Relaxed structures from a DFT study of an N vacancy near the interface of SiO2 on Si3N4

They can include metastable forms and reference structures, such as a clean host or a free molecule. Learned potentials proposed many of the starting structures, and made any amorphous part.

A periodic cell (H22N161O150Si194, charge -2, net moment 1 μB), relaxed in HSE06:
527
Lattice="11.3 11.3 0 -11.3 11.3 0 0.0291 0.0511 25.4063" pbc="T T T"
O 6.287 10.145 0.143
Si 6.859 8.627 0.234
O -4.959 10.177 0.215
N 1.769 6.468 0.301
Si -4.456 8.638 0.276
Si -8.083 9.684 0.322
Si 3.199 9.712 0.334
O 10.507 10.573 0.309
O -2.277 17.18 0.344
O -2.263 5.858 0.363
N -0.598 7.858 0.449
O -0.887 10.581 0.407
N 1.774 17.734 0.355
N -0.595 19.146 0.433
Si -1.665 2.226 0.69
O 5.042 5.917 0.683
N -7.117 8.313 0.833
N 4.19 8.352 0.796
Si -1.787 13.491 0.787
O 5.009 17.176 0.791
O -0.223 2.929 0.931
N 1.664 9.24 0.909
N 1.669 20.521 0.88
Si 1.159 2.008 1.005
N -7.54 11.099 1.04
O -0.317 14.188 0.975
Si -5.141 16.068 1
N 3.768 11.127 1.113
Si 1.077 13.304 1.083
Si 6.139 16.061 1.101
Si 3.52 3.848 1.173
N -2.997 3.067 1.296
Si -5.84 10.923 1.332
Si 5.5 10.883 1.31
Si 3.46 15.086 1.347
Si -1.266 6.574 1.423
N -3.106 14.365 1.358
Si -1.297 17.892 1.414
O -8.716 13.858 1.492
N -6.184 14.806 1.535
N 6.277 12.299 1.659
O 2.501 13.814 1.683
N 5.081 14.777 1.741
N -4.668 7.936 1.846
N 6.624 7.963 1.812
N 9.279 12.148 1.822
N -5.183 12.371 1.776
Si 1.558 6.095 1.929
Si 10.649 11.112 1.872
N -2.149 12.144 1.948
N -0.061 5.472 1.992
Si -0.758 11.106 1.975
N -0.109 16.777 2.009
Si 1.513 17.403 1.981
Si 7.79 12.871 2.089
N 0.714 0.863 2.173
N 2.787 4.974 2.232
N 0.622 12.159 2.245
Si -3.677 12.899 2.201
N -4.163 5.252 2.437
Si -6.275 8.407 2.393
Si 5.023 8.375 2.368
N 2.705 16.229 2.35
N -4.212 16.592 2.388
Si 1.304 9.117 2.617
Si 1.302 20.469 2.587
Si 5.532 13.431 2.748
Si -3.22 3.871 2.811
N -6.127 10.027 2.807
N 5.184 10.013 2.815
Si -6.037 13.614 2.85
N -0.329 21.05 2.839
N -2.113 7.06 2.915
N -0.321 9.716 2.892
Si 3.744 10.989 2.905
Si -7.565 11.107 2.927
Si -3.353 15.192 2.857
Si -3.924 18.209 2.938
N -2.163 18.388 2.891
H -1.054 20.344 2.909
Si -3.879 6.9 2.959
H -1.033 9.004 3.011
N 1.548 7.45 3.093
N 1.466 18.808 3.076
Si -0.214 4.549 3.446
H 3.733 6.704 3.358
N 7.099 13.83 3.422
N -8.947 10.14 3.519
N 2.373 10.148 3.528
N -4.363 13.907 3.497
Si -0.352 15.892 3.464
H 3.636 18.15 3.489
N 1.024 3.38 3.649
N 4.31 12.539 3.648
N -1.743 3.812 3.729
Si 2.657 4.09 3.694
N -6.88 7.446 3.699
N 4.402 7.401 3.651
N -1.845 15.125 3.743
Si 0.788 1.675 3.792
Si 0.694 12.972 3.846
N 0.853 14.703 3.757
Si 2.358 15.515 3.864
H -1.501 1.866 4.044
N -7.305 14.297 3.972
H -1.581 13.158 4.113
N -0.772 1.284 4.422
Si -1.56 6.658 4.547
N -0.846 12.568 4.471
Si -1.659 18 4.528
N -0.054 5.904 4.64
N -4.448 7.336 4.587
N 6.8 7.343 4.566
N -0.151 17.283 4.644
Si 1.511 6.694 4.721
N 2.4 16.941 4.741
Si 1.339 18.203 4.723
N 2.56 5.375 4.786
N 1.957 12.412 4.904
N -9.27 12.479 4.899
N 3.419 14.8 5.004
N -2.804 5.518 5.116
Si 5.211 7.084 5.143
Si -9.356 10.749 5.083
Si 1.883 10.684 5.108
Si 3.517 13.136 5.112
N -2.869 16.838 5.117
Si -6.036 7.187 5.16
H 7.443 13.746 5.196
H -3.907 13.766 5.228
Si -2.215 3.98 5.448
Si -8.026 13.643 5.452
Si -2.285 15.3 5.467
N 0.317 10.403 5.689
N 0.361 21.741 5.668
N -1.988 7.743 5.849
Si -1.026 11.598 5.8
Si 10.315 11.617 5.759
N -2.053 19.074 5.826
Si -3.472 6.813 5.912
Si -3.535 18.137 5.909
N 4.854 5.562 6.001
N -3.23 13.982 5.977
N 8.084 13.993 5.959
Si 3.314 16.275 5.958
N 4.873 16.948 6.018
Si 3.312 4.679 6.204
N 1.91 7.591 6.164
N 1.877 18.988 6.204
N 3.049 10.101 6.257
N -8.224 10.156 6.26
N -2.376 10.663 6.287
N 8.937 10.685 6.252
H -0.347 4.873 6.373
H -5.762 10.729 6.386
H -0.466 16.302 6.355
N 5.045 8.204 6.526
N -6.217 8.265 6.545
H 5.527 10.62 6.453
N -1.086 4.243 6.659
N 4.169 12.802 6.688
N -7.147 12.9 6.736
N -1.123 15.59 6.65
Si -7.927 8.542 6.787
Si 3.352 8.46 6.77
Si -1.989 9.064 6.889
Si -7.029 11.199 6.945
Si -2.01 20.382 6.866
Si 4.252 11.096 6.985
N -0.576 0.855 7.316
N -0.566 12.141 7.333
N -4.28 6.535 7.383
Si 0.363 10.637 7.388
Si -5.514 16.54 7.416
N 2.302 16.465 7.377
Si 5.802 16.561 7.423
N -4.304 17.848 7.388
Si 0.365 21.945 7.365
N 2.154 5.181 7.47
Si 7.469 13.778 7.54
Si -3.821 13.784 7.574
N 6.061 14.829 7.634
N -3.583 9.138 7.743
N 7.676 9.161 7.702
Si 7.977 10.888 7.716
N -5.15 14.868 7.734
Si 1.856 18.094 7.73
Si 1.795 6.795 7.759
Si -4.957 8.125 7.833
Si 6.312 8.114 7.818
Si -3.318 10.881 7.762
N -4.484 12.163 7.922
N 6.789 12.159 7.899
N -0.538 20.582 7.93
N -0.531 9.286 7.961
Si -6.72 14.065 8.035
N 1.639 11.51 8.15
Si 4.682 13.829 8.076
N -9.677 11.518 8.151
Si -1.035 15.087 8.24
Si -1.074 3.796 8.271
N 3.132 7.708 8.333
N 0.602 14.453 8.274
N 3.187 18.994 8.317
Si 0.513 1.485 8.428
N 0.53 3.147 8.367
Si 0.538 12.792 8.416
N -2.398 2.715 8.523
N -2.338 13.998 8.513
Si 1.972 15.361 8.627
Si 1.879 4.08 8.722
N 4.207 10.84 8.715
N -7.084 10.878 8.684
N 4.904 5.55 8.846
N 4.929 16.844 8.849
N 3.28 14.383 8.878
N 0.608 18.251 8.93
N 0.565 6.987 8.987
N -8.123 14.409 8.982
N -2.417 11.147 9.206
N 8.86 11.151 9.168
Si 5.664 11.662 9.224
Si -5.66 11.752 9.214
Si 0.232 8.63 9.327
Si 0.25 19.906 9.276
Si -6.981 7.022 9.427
Si 4.274 7.011 9.424
N 5.601 8.145 9.443
Si -8.693 10.981 9.423
Si 2.594 10.973 9.444
N -5.667 8.156 9.452
N -1.128 4.899 9.59
Si -1.878 12.746 9.582
Si 9.4 12.741 9.571
N -1.063 16.165 9.578
H -5.996 16.321 9.611
H 5.303 16.291 9.609
N -6.225 13.232 9.697
N 5.105 13.152 9.702
N 1.685 9.569 9.891
N 1.699 20.849 9.854
N -0.231 1.215 9.98
N -0.2 12.562 9.979
H -2.012 4.952 10.071
H -1.905 16.123 10.129
Si 0.197 5.774 10.23
N 1.724 16.13 10.16
Si 0.263 17.044 10.186
N 1.626 4.839 10.253
N 6.46 10.641 10.293
N -4.865 10.701 10.293
Si -7.741 13.595 10.438
Si 3.578 13.596 10.409
Si -3.273 11.201 10.674
Si 8.047 11.163 10.66
N -8.893 12.269 10.694
N 2.417 12.302 10.678
Si 5.857 9.128 10.819
Si -5.438 9.178 10.814
N -0.405 8.725 10.92
N -0.388 19.971 10.871
N 3.833 6.489 11.028
N -2.853 12.89 10.976
N 8.434 12.856 10.973
N 3.879 17.798 11.023
H -2.494 18.329 11.031
H -2.514 7.095 11.052
Si 2.944 16.328 11.338
Si 0.659 0.835 11.363
Si 2.888 5.021 11.379
Si 0.661 12.166 11.376
Si 1.179 20.505 11.446
Si 1.171 9.231 11.483
N 3.689 14.782 11.703
Si -1.341 7.585 11.788
N -7.67 14.777 11.755
N -0.118 17.548 11.829
Si -1.315 18.831 11.75
N -0.168 6.29 11.872
O 7.035 8.732 11.908
O -4.263 8.773 11.905
N -6.829 9.182 11.903
N 4.466 9.167 11.904
N 8.706 10.736 12.216
N -2.611 10.776 12.234
Si -7.526 7.644 12.3
Si 3.752 7.633 12.306
N -10.367 10.653 12.279
N 0.957 10.695 12.294
N 2.031 8.034 12.419
N 2.047 19.314 12.392
Si 9.089 12.448 12.475
Si -2.224 12.481 12.486
N -0.512 1.575 12.592
N -0.516 12.897 12.599
O 2.222 5.45 12.818
O 2.251 16.719 12.77
Si 1.134 6.641 12.948
O -5.696 16.037 12.935
O 5.62 16.045 12.939
Si 1.165 17.914 12.919
Si 7.434 9.927 12.977
Si -3.875 9.953 12.993
N -5.223 11.075 13.041
N 6.09 11.056 13.022
Si 4.542 14.837 13.243
N -1.702 8.21 13.339
Si -6.696 10.248 13.303
Si 4.614 10.236 13.299
Si -6.786 14.843 13.262
N -1.68 19.459 13.304
H -1.16 9.047 13.521
O -8.045 11.121 13.519
O 3.278 11.131 13.523
H -1.127 20.288 13.488
O 5.428 13.546 13.583
O -5.901 13.554 13.614
N -6.633 7.061 13.744
N 4.659 7.054 13.744
O 8.054 12.918 13.663
O -3.267 12.953 13.67
Si -9.604 10.736 13.79
Si 1.717 10.763 13.807
Si -5.282 5.974 13.912
O -3.838 6.768 13.9
Si 6.519 12.438 13.939
Si -5.288 17.265 13.901
O -3.838 18.05 13.878
Si -4.797 12.458 13.956
Si 0.119 1.876 14.124
Si 0.116 13.189 14.131
O 1.192 3.074 14.187
O 1.185 14.39 14.193
O 0.817 6.918 14.529
Si -2.896 7.969 14.531
O 0.846 18.177 14.502
Si -2.882 19.24 14.499
O 3.599 3.751 14.636
N 7.572 9.436 14.63
N -3.747 9.459 14.648
O -10.375 11.86 14.622
O 0.94 11.886 14.632
O 3.607 15.028 14.604
O 1.531 9.453 14.702
O 1.518 20.722 14.68
N 4.852 9.544 14.885
N -6.462 9.553 14.891
O -1.034 2.173 15.196
Si -6.78 7.923 15.233
Si 4.52 7.917 15.231
O -1.044 13.464 15.199
O -5.095 5.175 15.323
O -5.091 16.469 15.312
Si 2.238 3.297 15.415
Si 2.251 14.595 15.408
Si 1.536 19.314 15.447
Si 1.535 8.041 15.464
O -4.912 11.844 15.472
O 6.399 11.827 15.453
Si -5.029 10.206 15.622
Si 6.29 10.189 15.607
O 3.053 7.633 15.824
O 3.055 18.92 15.819
O -2.184 19.06 15.945
O -2.202 7.788 15.978
O -5.672 7.405 16.329
O 5.633 7.401 16.323
O -8.888 13.185 16.251
O 2.428 13.19 16.253
O 1.515 4.377 16.441
O 1.535 15.675 16.439
Si -4.969 5.98 16.713
Si -4.963 17.275 16.7
Si -1.052 2 16.792
O -0.814 5.807 16.826
Si -1.055 13.297 16.797
O -0.789 17.105 16.831
O 0.832 8.257 16.895
O 0.833 19.534 16.876
O 8.754 12.866 17.149
Si -2.006 6.809 17.245
O -5.159 9.971 17.234
O 6.16 9.967 17.221
O -2.542 12.855 17.167
Si -1.998 18.097 17.225
O 0.084 0.971 17.276
O -3.481 6.118 17.344
O 0.093 12.282 17.279
O -3.472 17.406 17.326
Si 0.204 4.682 17.387
Si -9.61 12.199 17.372
Si 1.698 12.212 17.378
Si 0.222 15.972 17.384
O -0.718 3.377 17.529
O -9.332 10.577 17.484
O 1.965 10.591 17.499
O -0.719 14.68 17.517
O -5.82 16.427 17.732
O 5.483 16.425 17.747
Si 1.221 9.267 18.113
Si 1.229 20.545 18.094
O -6.611 14.094 18.366
O 4.698 14.102 18.406
Si 7.986 13.088 18.54
Si -5.464 10.77 18.615
Si 5.843 10.775 18.595
Si -3.324 13.086 18.55
O -4.022 14.547 18.595
O 7.292 14.551 18.606
O -1.641 18.818 18.644
O -1.635 7.519 18.668
O 4.391 11.471 18.746
O -4.459 11.997 18.699
O 6.844 12.005 18.684
O -9.031 12.869 18.731
O 2.278 12.883 18.736
Si -5.496 15.212 18.729
O -0.195 20.991 18.729
O -0.203 9.699 18.759
O -6.914 11.469 18.768
Si 5.821 15.218 18.751
O 0.595 5.121 18.875
O 0.626 16.376 18.877
Si 3.84 12.944 19.144
Si -7.468 12.95 19.13
O 2.109 8.423 19.2
O 2.107 19.69 19.183
Si -1.32 20.149 19.535
Si -1.322 8.847 19.569
O 8.566 9.591 19.746
O -2.253 12.787 19.711
O 9.07 12.77 19.686
O -2.744 9.571 19.787
O -5.265 9.834 19.927
O 6.042 9.843 19.908
O 3.847 6.596 20.22
O -5.566 15.934 20.163
O 5.764 15.939 20.186
O 3.837 17.845 20.216
Si 0.735 4.991 20.477
Si 2.51 7.493 20.487
Si 0.754 16.249 20.48
Si 2.505 18.755 20.472
O 1.843 3.834 20.692
O -7.373 13.433 20.664
O 3.927 13.385 20.692
O 1.862 15.099 20.723
Si 7.377 9.848 20.832
O 1.316 6.457 20.907
Si -3.939 9.836 20.866
O 1.31 17.725 20.901
O -0.711 20.043 21.043
Si 4.847 5.629 21.077
O -0.71 8.75 21.08
Si 4.845 16.908 21.098
O -0.663 4.571 21.241
Si -2.343 12.285 21.247
Si 8.977 12.285 21.228
O -0.636 15.815 21.241
Si 3.128 3.265 21.495
O -3.649 11.325 21.492
O 7.664 11.331 21.47
Si 3.14 14.523 21.529
O -1.079 11.356 21.617
O 10.233 11.351 21.618
O 2.86 8.478 21.731
O 2.86 19.729 21.718
O 3.989 4.562 21.946
O -5.516 6.538 21.995
O 5.824 6.531 21.963
O -4.045 8.707 22.018
O 7.279 8.714 21.975
O -2.345 13.707 22.022
O 8.947 13.719 21.983
O 4.012 15.817 21.965
Si -0.471 21.241 22.146
Si -0.474 9.964 22.168
Si -1.276 3.569 22.41
O 1.105 10.279 22.369
Si -1.247 14.841 22.43
O 1.108 21.525 22.373
O 2.655 13.744 22.832
O -8.659 13.78 22.788
O -0.028 2.697 22.909
Si -4.505 7.408 22.906
Si 6.83 7.416 22.862
Si 2.166 9.221 22.981
O -0.011 13.966 22.962
Si 2.17 20.459 22.978
O -3.229 6.485 23.299
O -3.175 17.822 23.259
O -1.166 9.497 23.542
O -1.184 20.737 23.495
Si 1.372 2.956 23.638
O -1.989 4.332 23.646
O -1.935 15.657 23.638
O 1.404 4.642 23.689
Si 1.39 14.225 23.689
O 1.449 15.898 23.748
O 1.236 8.172 23.795
O 1.248 19.399 23.793
O 3.641 6.604 23.954
O 3.675 17.802 24.028
O -8.088 9.75 24.064
O 3.186 9.84 24.085
Si -2.969 5.35 24.443
N -5.214 7.799 24.409
N 6.108 7.816 24.355
Si -2.934 16.676 24.398
Si 2.508 5.538 24.508
Si 2.533 16.772 24.604
H 9.529 13.111 24.717
O 1.41 1.867 24.829
H -1.883 13.073 24.811
O 1.441 13.187 24.926
O -4.332 16.056 24.941
O 3.351 4.269 25.039
O -4.367 4.736 25.031
Si 4.7 7.175 25.086
Si -1.374 9.261 25.13
Si -1.343 20.551 25.093
Si -6.598 7.134 25.158
O 3.333 15.496 25.205
O -2.886 8.831 25.322
O 8.432 8.893 25.348
Si 1.05 7.99 25.389
Si 1.064 19.259 25.393
